Relaxed surfaces of Cu2CoSiO5 (C2/m)

Miller indices refer to the conventional cell with roughly a = 9.4 Å, b = 6.3 Å, c = 7.9 Å, beta = 119.5°. A slab's termination, or an adsorbate's site, needn't be the most stable one. Unless it was free, the lattice is the bulk crystal's, which may come from another functional.

A (100) slab (8 Co, 16 Cu, 40 O and 8 Si atoms), relaxed in r2SCAN:
72
Lattice="6.2023 0 0 0 15.8249 0 0 0 22.4809" pbc="T T F"
Co 5.038 2.005 7.541
O 0.128 3.273 7.547
Co 5.038 9.917 7.541
O 0.128 11.186 7.547
O 3.292 2.762 7.926
O 3.292 10.675 7.926
O 3.21 6.471 8.133
O 3.21 14.384 8.133
Cu 3.214 4.637 8.201
Cu 3.214 12.549 8.201
O 4.459 0.861 9.013
Si 0.123 4.005 8.976
O 4.459 8.773 9.013
Si 0.123 11.918 8.976
O 1.754 0.857 9.126
O 1.754 8.77 9.126
Si 3.079 1.77 9.235
O 1.485 4.857 9.244
O 4.959 4.879 9.249
Cu 1.679 6.818 9.151
Cu 4.73 6.839 9.163
Si 3.079 9.683 9.235
O 1.485 12.77 9.244
O 4.959 12.792 9.249
Cu 1.679 14.731 9.151
Cu 4.73 14.751 9.163
O 0.113 7.112 10.194
O 0.113 15.025 10.194
O 0.072 2.999 10.297
O 0.072 10.912 10.297
Cu 0.266 1.099 10.39
Cu 0.266 9.011 10.39
O 3.11 2.656 10.599
O 3.11 10.568 10.599
Co 4.545 3.946 11.185
Co 4.545 11.859 11.185
Co 1.656 3.962 11.289
Co 1.656 11.874 11.289
O 3.091 5.245 11.87
O 3.091 13.157 11.87
Cu 5.94 6.808 12.082
Cu 5.94 14.721 12.082
O 6.128 4.903 12.172
O 6.128 12.816 12.172
O 6.09 0.786 12.276
O 6.09 8.698 12.276
O 1.244 3.019 13.209
O 4.718 3.04 13.209
Si 3.124 6.124 13.24
O 1.244 10.932 13.209
O 4.718 10.952 13.209
Si 3.124 14.036 13.241
Cu 1.478 1.049 13.301
Cu 4.517 1.07 13.303
Cu 1.478 8.962 13.301
Cu 4.517 8.983 13.303
O 4.449 7.03 13.357
O 4.449 14.943 13.357
Si 6.08 3.89 13.488
O 1.744 7.03 13.461
Si 6.08 11.802 13.488
O 1.744 14.942 13.461
O 2.994 1.423 14.326
Cu 2.995 3.261 14.258
O 2.994 9.336 14.326
Cu 2.995 11.173 14.258
O 2.904 5.126 14.545
O 2.904 13.039 14.545
O 6.071 4.612 14.922
Co 1.159 5.884 14.925
O 6.071 12.525 14.922
Co 1.159 13.796 14.925

A (100) slab with H added as an adsorbate (8 Co, 16 Cu, 1 H, 40 O and 8 Si atoms, net moment 1.1 μB), relaxed in r2SCAN with the first 40 atoms held:
73
Lattice="6.2023 0 0 0 15.8249 0 0 0 22.4809" pbc="T T F"
Co 5.038 2.005 6.291
O 0.128 3.273 6.297
Co 5.038 9.917 6.291
O 0.128 11.186 6.297
O 3.292 2.762 6.676
O 3.292 10.675 6.676
O 3.21 6.471 6.883
O 3.21 14.384 6.883
Cu 3.214 4.637 6.951
Cu 3.214 12.549 6.951
Si 0.123 4.005 7.726
Si 0.123 11.918 7.726
O 4.459 0.861 7.763
O 4.459 8.773 7.763
O 1.754 0.857 7.876
Cu 1.679 6.818 7.901
Cu 4.73 6.839 7.913
O 1.754 8.77 7.876
Cu 1.679 14.731 7.901
Cu 4.73 14.751 7.913
Si 3.079 1.77 7.985
O 1.485 4.857 7.994
O 4.959 4.879 7.999
Si 3.079 9.683 7.985
O 1.485 12.77 7.994
O 4.959 12.792 7.999
O 0.113 7.112 8.944
O 0.113 15.025 8.944
O 0.072 2.999 9.047
O 0.072 10.912 9.047
Cu 0.266 1.099 9.14
Cu 0.266 9.011 9.14
O 3.11 2.656 9.349
O 3.11 10.568 9.349
Co 4.545 3.946 9.935
Co 4.545 11.859 9.935
Co 1.656 3.962 10.039
Co 1.656 11.874 10.039
O 3.091 5.245 10.62
O 3.091 13.157 10.62
Cu 5.945 6.8 10.834
Cu 5.903 14.713 10.807
O 6.132 4.885 10.922
O 6.122 12.822 10.925
O 6.086 0.772 11.006
O 6.078 8.704 11.017
O 4.73 2.993 11.922
O 4.705 10.958 11.949
Cu 4.547 1.088 12.039
O 1.28 2.987 11.961
Si 3.11 6.142 11.984
Cu 1.466 8.969 12.037
Cu 4.505 8.984 12.04
O 1.235 10.941 11.961
Si 3.123 14.036 11.99
Cu 1.443 1.067 12.064
O 4.441 7.043 12.086
O 4.436 14.97 12.123
Si 6.099 3.839 12.215
O 1.716 7.042 12.151
Si 6.067 11.799 12.232
O 1.769 14.971 12.237
Cu 2.988 11.17 13.014
O 2.982 9.333 13.069
O 3.031 1.454 13.247
Cu 3.077 3.402 13.252
O 2.901 13.044 13.297
O 2.888 5.245 13.356
O 6.061 4.566 13.65
Co 1.092 5.9 13.615
Co 1.136 13.784 13.637
O 6.047 12.525 13.67
H 3.091 0.898 14.031

A (100) slab with H added as an adsorbate (8 Co, 16 Cu, 1 H, 40 O and 8 Si atoms, net moment 1 μB), relaxed in r2SCAN with the first 40 atoms held:
73
Lattice="6.2023 0 0 0 15.8249 0 0 0 22.4809" pbc="T T F"
Co 5.038 2.005 6.291
O 0.128 3.273 6.297
Co 5.038 9.917 6.291
O 0.128 11.186 6.297
O 3.292 2.762 6.676
O 3.292 10.675 6.676
O 3.21 6.471 6.883
O 3.21 14.384 6.883
Cu 3.214 4.637 6.951
Cu 3.214 12.549 6.951
Si 0.123 4.005 7.726
Si 0.123 11.918 7.726
O 4.459 0.861 7.763
O 4.459 8.773 7.763
O 1.754 0.857 7.876
Cu 1.679 6.818 7.901
Cu 4.73 6.839 7.913
O 1.754 8.77 7.876
Cu 1.679 14.731 7.901
Cu 4.73 14.751 7.913
Si 3.079 1.77 7.985
O 1.485 4.857 7.994
O 4.959 4.879 7.999
Si 3.079 9.683 7.985
O 1.485 12.77 7.994
O 4.959 12.792 7.999
O 0.113 7.112 8.944
O 0.113 15.025 8.944
O 0.072 2.999 9.047
O 0.072 10.912 9.047
Cu 0.266 1.099 9.14
Cu 0.266 9.011 9.14
O 3.11 2.656 9.349
O 3.11 10.568 9.349
Co 4.545 3.946 9.935
Co 4.545 11.859 9.935
Co 1.656 3.962 10.039
Co 1.656 11.874 10.039
O 3.091 5.245 10.62
O 3.091 13.157 10.62
Cu 5.929 6.813 10.833
Cu 5.923 14.728 10.828
O 6.122 4.909 10.915
O 6.125 12.819 10.929
O 6.078 0.792 11.028
O 6.077 8.705 11.024
O 1.245 10.919 11.926
O 1.244 3.036 11.962
O 4.718 3.045 11.96
Si 3.117 6.128 11.988
Cu 1.471 8.954 12.045
O 4.72 10.972 12.017
Si 3.12 14.035 11.985
Cu 1.469 1.076 12.063
Cu 4.514 1.072 12.066
O 4.435 7.045 12.097
Cu 4.51 8.995 12.062
O 4.445 14.931 12.108
Si 6.076 3.903 12.237
O 1.732 7.026 12.208
Si 6.098 11.804 12.243
O 1.759 14.98 12.178
Cu 3.001 3.27 13.016
Cu 2.953 11.18 13.011
O 2.993 1.437 13.079
O 2.981 9.341 13.076
O 2.909 5.136 13.298
O 2.786 13.045 13.266
Co 1.074 13.911 13.568
O 6.062 4.634 13.665
Co 1.167 5.887 13.692
O 6.17 12.513 13.691
H 0.177 14.906 14.185

A (100) slab with H added as an adsorbate (8 Co, 16 Cu, 1 H, 40 O and 8 Si atoms, net moment 1 μB), relaxed in r2SCAN with the first 40 atoms held:
73
Lattice="6.2023 0 0 0 15.8249 0 0 0 22.4809" pbc="T T F"
Co 5.038 2.005 6.291
O 0.128 3.273 6.297
Co 5.038 9.917 6.291
O 0.128 11.186 6.297
O 3.292 2.762 6.676
O 3.292 10.675 6.676
O 3.21 6.471 6.883
O 3.21 14.384 6.883
Cu 3.214 4.637 6.951
Cu 3.214 12.549 6.951
Si 0.123 4.005 7.726
Si 0.123 11.918 7.726
O 4.459 0.861 7.763
O 4.459 8.773 7.763
O 1.754 0.857 7.876
Cu 1.679 6.818 7.901
Cu 4.73 6.839 7.913
O 1.754 8.77 7.876
Cu 1.679 14.731 7.901
Cu 4.73 14.751 7.913
Si 3.079 1.77 7.985
O 1.485 4.857 7.994
O 4.959 4.879 7.999
Si 3.079 9.683 7.985
O 1.485 12.77 7.994
O 4.959 12.792 7.999
O 0.113 7.112 8.944
O 0.113 15.025 8.944
O 0.072 2.999 9.047
O 0.072 10.912 9.047
Cu 0.266 1.099 9.14
Cu 0.266 9.011 9.14
O 3.11 2.656 9.349
O 3.11 10.568 9.349
Co 4.545 3.946 9.935
Co 4.545 11.859 9.935
Co 1.656 3.962 10.039
Co 1.656 11.874 10.039
O 3.091 5.245 10.62
O 3.091 13.157 10.62
Cu 6.16 6.664 10.744
Cu 5.972 14.707 10.833
O 6.167 4.783 10.893
O 6.144 12.806 10.916
O 6.118 0.778 11.032
O 6.153 8.595 11.099
O 4.743 10.937 11.926
O 4.761 2.982 12.032
O 1.271 10.921 11.951
Si 3.134 14.022 11.995
Cu 1.476 1.016 12.087
Cu 4.55 1.019 12.063
Si 3.091 6.08 12.051
Cu 1.518 8.951 12.106
Cu 4.559 8.981 12.076
O 4.471 14.911 12.103
O 1.246 3.016 12.184
Si 6.102 11.785 12.226
O 1.741 14.909 12.212
Si 6.087 3.901 12.304
O 1.754 6.945 12.345
O 4.373 7.042 12.284
Cu 3.036 3.134 13.015
Co 6.167 6.644 12.98
Cu 3.026 11.176 13.022
O 3.012 1.312 13.091
O 3.037 9.351 13.097
O 3.247 5.002 13.345
O 2.927 13.034 13.307
O 5.901 4.851 13.587
H 4.193 5.028 13.669
O 6.08 12.499 13.664
Co 1.173 13.763 13.688

A (100) slab with CH3 added as an adsorbate (1 C, 8 Co, 16 Cu, 3 H, 40 O and 8 Si atoms, net moment 1 μB), relaxed in r2SCAN with the first 40 atoms held:
76
Lattice="6.2023 0 0 0 15.8249 0 0 0 22.4809" pbc="T T F"
Co 5.038 2.005 6.291
O 0.128 3.273 6.297
Co 5.038 9.917 6.291
O 0.128 11.186 6.297
O 3.292 2.762 6.676
O 3.292 10.675 6.676
O 3.21 6.471 6.883
O 3.21 14.384 6.883
Cu 3.214 4.637 6.951
Cu 3.214 12.549 6.951
Si 0.123 4.005 7.726
Si 0.123 11.918 7.726
O 4.459 0.861 7.763
O 4.459 8.773 7.763
O 1.754 0.857 7.876
Cu 1.679 6.818 7.901
Cu 4.73 6.839 7.913
O 1.754 8.77 7.876
Cu 1.679 14.731 7.901
Cu 4.73 14.751 7.913
Si 3.079 1.77 7.985
O 1.485 4.857 7.994
O 4.959 4.879 7.999
Si 3.079 9.683 7.985
O 1.485 12.77 7.994
O 4.959 12.792 7.999
O 0.113 7.112 8.944
O 0.113 15.025 8.944
O 0.072 2.999 9.047
O 0.072 10.912 9.047
Cu 0.266 1.099 9.14
Cu 0.266 9.011 9.14
O 3.11 2.656 9.349
O 3.11 10.568 9.349
Co 4.545 3.946 9.935
Co 4.545 11.859 9.935
Co 1.656 3.962 10.039
Co 1.656 11.874 10.039
O 3.091 5.245 10.62
O 3.091 13.157 10.62
Cu 5.932 6.81 10.831
Cu 5.932 14.723 10.835
O 6.126 4.906 10.918
O 6.128 12.819 10.934
O 6.085 0.787 11.027
O 6.083 8.7 11.023
O 1.252 10.919 11.924
O 1.245 3.027 11.959
O 4.717 3.044 11.955
Si 3.121 6.125 11.989
Cu 1.477 8.955 12.043
O 4.73 10.963 12.004
Si 3.112 14.032 11.988
Cu 1.474 1.063 12.057
Cu 4.511 1.075 12.052
O 4.444 7.035 12.104
Cu 4.517 8.988 12.06
O 4.433 14.94 12.1
Si 6.078 3.895 12.236
O 1.738 7.026 12.207
Si 6.104 11.802 12.249
O 1.748 14.965 12.217
Cu 2.997 3.268 13.014
Cu 2.975 11.168 13.007
O 2.994 1.432 13.083
O 2.988 9.33 13.076
O 2.904 5.131 13.297
O 2.828 13.028 13.268
O 6.066 4.617 13.669
Co 1.157 5.887 13.678
O 6.164 12.498 13.697
Co 1.122 13.878 13.659
H 5.454 15.345 14.324
C 0.21 15.112 14.784
H 0.872 0.153 14.854
H 0.086 14.601 15.74

A (100) slab with CH3 added as an adsorbate (1 C, 8 Co, 16 Cu, 3 H, 40 O and 8 Si atoms, net moment 0.1 μB), relaxed in r2SCAN with the first 40 atoms held:
76
Lattice="6.2023 0 0 0 15.8249 0 0 0 22.4809" pbc="T T F"
Co 5.038 2.005 6.291
O 0.128 3.273 6.297
Co 5.038 9.917 6.291
O 0.128 11.186 6.297
O 3.292 2.762 6.676
O 3.292 10.675 6.676
O 3.21 6.471 6.883
O 3.21 14.384 6.883
Cu 3.214 4.637 6.951
Cu 3.214 12.549 6.951
Si 0.123 4.005 7.726
Si 0.123 11.918 7.726
O 4.459 0.861 7.763
O 4.459 8.773 7.763
O 1.754 0.857 7.876
Cu 1.679 6.818 7.901
Cu 4.73 6.839 7.913
O 1.754 8.77 7.876
Cu 1.679 14.731 7.901
Cu 4.73 14.751 7.913
Si 3.079 1.77 7.985
O 1.485 4.857 7.994
O 4.959 4.879 7.999
Si 3.079 9.683 7.985
O 1.485 12.77 7.994
O 4.959 12.792 7.999
O 0.113 7.112 8.944
O 0.113 15.025 8.944
O 0.072 2.999 9.047
O 0.072 10.912 9.047
Cu 0.266 1.099 9.14
Cu 0.266 9.011 9.14
O 3.11 2.656 9.349
O 3.11 10.568 9.349
Co 4.545 3.946 9.935
Co 4.545 11.859 9.935
Co 1.656 3.962 10.039
Co 1.656 11.874 10.039
O 3.091 5.245 10.62
O 3.091 13.157 10.62
Cu 5.921 6.796 10.816
Cu 5.938 14.713 10.83
O 6.127 4.899 10.926
O 6.127 12.797 10.93
O 6.076 0.789 11.017
O 6.084 8.684 11.01
Cu 1.465 1.055 12.039
Cu 4.507 1.07 12.044
O 1.236 3.02 11.966
O 4.705 3.04 11.955
Si 3.126 6.122 11.989
O 1.265 10.899 11.957
O 4.715 10.915 11.955
Si 3.112 14.055 11.981
O 4.441 7.044 12.133
Cu 1.447 8.973 12.08
Cu 4.553 8.992 12.08
O 4.444 14.952 12.094
Si 6.069 3.881 12.236
O 1.766 7.055 12.242
Si 6.089 11.755 12.226
O 1.721 14.955 12.157
Cu 2.987 3.253 13.012
O 2.983 1.417 13.07
Cu 3.021 11.286 13.16
O 2.896 5.126 13.295
O 3.026 9.345 13.317
O 2.887 13.137 13.338
Co 1.137 5.866 13.641
Co 1.099 13.815 13.617
O 6.05 4.603 13.674
O 6.074 12.479 13.664
H 3.263 7.661 14.511
C 3.079 8.734 14.606
H 2.138 8.9 15.139
H 3.89 9.172 15.194

A (100) slab with CH3 added as an adsorbate (1 C, 8 Co, 16 Cu, 3 H, 40 O and 8 Si atoms, net moment 1 μB), relaxed in r2SCAN with the first 40 atoms held:
76
Lattice="6.2023 0 0 0 15.8249 0 0 0 22.4809" pbc="T T F"
Co 5.038 2.005 6.291
O 0.128 3.273 6.297
Co 5.038 9.917 6.291
O 0.128 11.186 6.297
O 3.292 2.762 6.676
O 3.292 10.675 6.676
O 3.21 6.471 6.883
O 3.21 14.384 6.883
Cu 3.214 4.637 6.951
Cu 3.214 12.549 6.951
Si 0.123 4.005 7.726
Si 0.123 11.918 7.726
O 4.459 0.861 7.763
O 4.459 8.773 7.763
O 1.754 0.857 7.876
Cu 1.679 6.818 7.901
Cu 4.73 6.839 7.913
O 1.754 8.77 7.876
Cu 1.679 14.731 7.901
Cu 4.73 14.751 7.913
Si 3.079 1.77 7.985
O 1.485 4.857 7.994
O 4.959 4.879 7.999
Si 3.079 9.683 7.985
O 1.485 12.77 7.994
O 4.959 12.792 7.999
O 0.113 7.112 8.944
O 0.113 15.025 8.944
O 0.072 2.999 9.047
O 0.072 10.912 9.047
Cu 0.266 1.099 9.14
Cu 0.266 9.011 9.14
O 3.11 2.656 9.349
O 3.11 10.568 9.349
Co 4.545 3.946 9.935
Co 4.545 11.859 9.935
Co 1.656 3.962 10.039
Co 1.656 11.874 10.039
O 3.091 5.245 10.62
O 3.091 13.157 10.62
Cu 5.957 14.727 10.84
O 6.132 4.907 10.883
Cu 5.985 6.813 10.852
O 6.135 12.819 10.923
O 6.107 0.799 11.034
O 6.114 8.7 11.033
O 1.252 3.067 12.023
O 4.746 3.057 11.99
Si 3.12 6.135 11.983
O 4.409 7.082 12.029
Cu 4.517 9 12.035
O 1.243 10.922 11.965
O 4.717 10.963 11.959
Si 3.128 14.043 11.986
Cu 1.486 1.075 12.063
Cu 4.535 1.082 12.059
Cu 1.472 8.926 12.086
O 4.452 14.953 12.098
Si 6.086 3.951 12.235
Si 6.085 11.803 12.238
O 1.753 14.959 12.209
O 1.695 6.939 12.272
Cu 3.03 3.278 13.019
Cu 2.985 11.171 13.001
O 3.008 1.439 13.076
O 2.994 9.331 13.077
O 3.056 5.144 13.315
O 2.904 13.044 13.288
O 6.022 4.788 13.607
O 6.076 12.533 13.67
Co 1.162 13.805 13.666
Co 1.334 5.731 13.84
C 1.475 5.528 15.728
H 1.542 4.468 15.96
H 2.391 6.058 15.984
H 0.574 5.984 16.138

A (100) slab with CH3 added as an adsorbate (1 C, 8 Co, 16 Cu, 3 H, 40 O and 8 Si atoms, net moment 1 μB), relaxed in r2SCAN with the first 40 atoms held:
76
Lattice="6.2023 0 0 0 15.8249 0 0 0 22.4809" pbc="T T F"
Co 5.038 2.005 6.291
O 0.128 3.273 6.297
Co 5.038 9.917 6.291
O 0.128 11.186 6.297
O 3.292 2.762 6.676
O 3.292 10.675 6.676
O 3.21 6.471 6.883
O 3.21 14.384 6.883
Cu 3.214 4.637 6.951
Cu 3.214 12.549 6.951
Si 0.123 4.005 7.726
Si 0.123 11.918 7.726
O 4.459 0.861 7.763
O 4.459 8.773 7.763
O 1.754 0.857 7.876
Cu 1.679 6.818 7.901
Cu 4.73 6.839 7.913
O 1.754 8.77 7.876
Cu 1.679 14.731 7.901
Cu 4.73 14.751 7.913
Si 3.079 1.77 7.985
O 1.485 4.857 7.994
O 4.959 4.879 7.999
Si 3.079 9.683 7.985
O 1.485 12.77 7.994
O 4.959 12.792 7.999
O 0.113 7.112 8.944
O 0.113 15.025 8.944
O 0.072 2.999 9.047
O 0.072 10.912 9.047
Cu 0.266 1.099 9.14
Cu 0.266 9.011 9.14
O 3.11 2.656 9.349
O 3.11 10.568 9.349
Co 4.545 3.946 9.935
Co 4.545 11.859 9.935
Co 1.656 3.962 10.039
Co 1.656 11.874 10.039
O 3.091 5.245 10.62
O 3.091 13.157 10.62
Cu 5.918 6.82 10.835
Cu 5.919 14.71 10.828
O 6.117 4.91 10.926
O 6.147 12.819 10.913
O 6.07 0.772 11.03
O 6.075 8.705 11.027
O 1.307 10.943 11.93
O 4.737 10.933 11.872
Cu 1.469 1.046 12.045
O 1.236 3.017 11.954
O 4.714 3.03 11.958
Si 3.112 6.138 11.982
Si 3.116 14 12.008
Cu 4.507 1.046 12.066
O 4.417 7.073 12.099
Cu 1.463 8.978 12.051
Cu 4.485 9.035 12.062
Si 6.072 3.887 12.234
O 1.731 7.044 12.207
Si 6.088 11.762 12.193
O 1.756 14.947 12.204
O 4.455 14.894 12.161
Cu 2.99 3.264 12.992
O 2.984 1.424 13.072
O 2.948 9.325 13.157
O 2.896 5.134 13.284
Cu 2.825 11.13 13.305
O 2.805 13.013 13.319
O 6.079 12.465 13.644
Co 1.067 13.827 13.618
O 6.064 4.61 13.669
Co 1.147 5.886 13.662
C 3.636 11.046 15.035
H 4.398 11.815 15.007
H 4.005 10.038 15.18
H 2.78 11.281 15.667
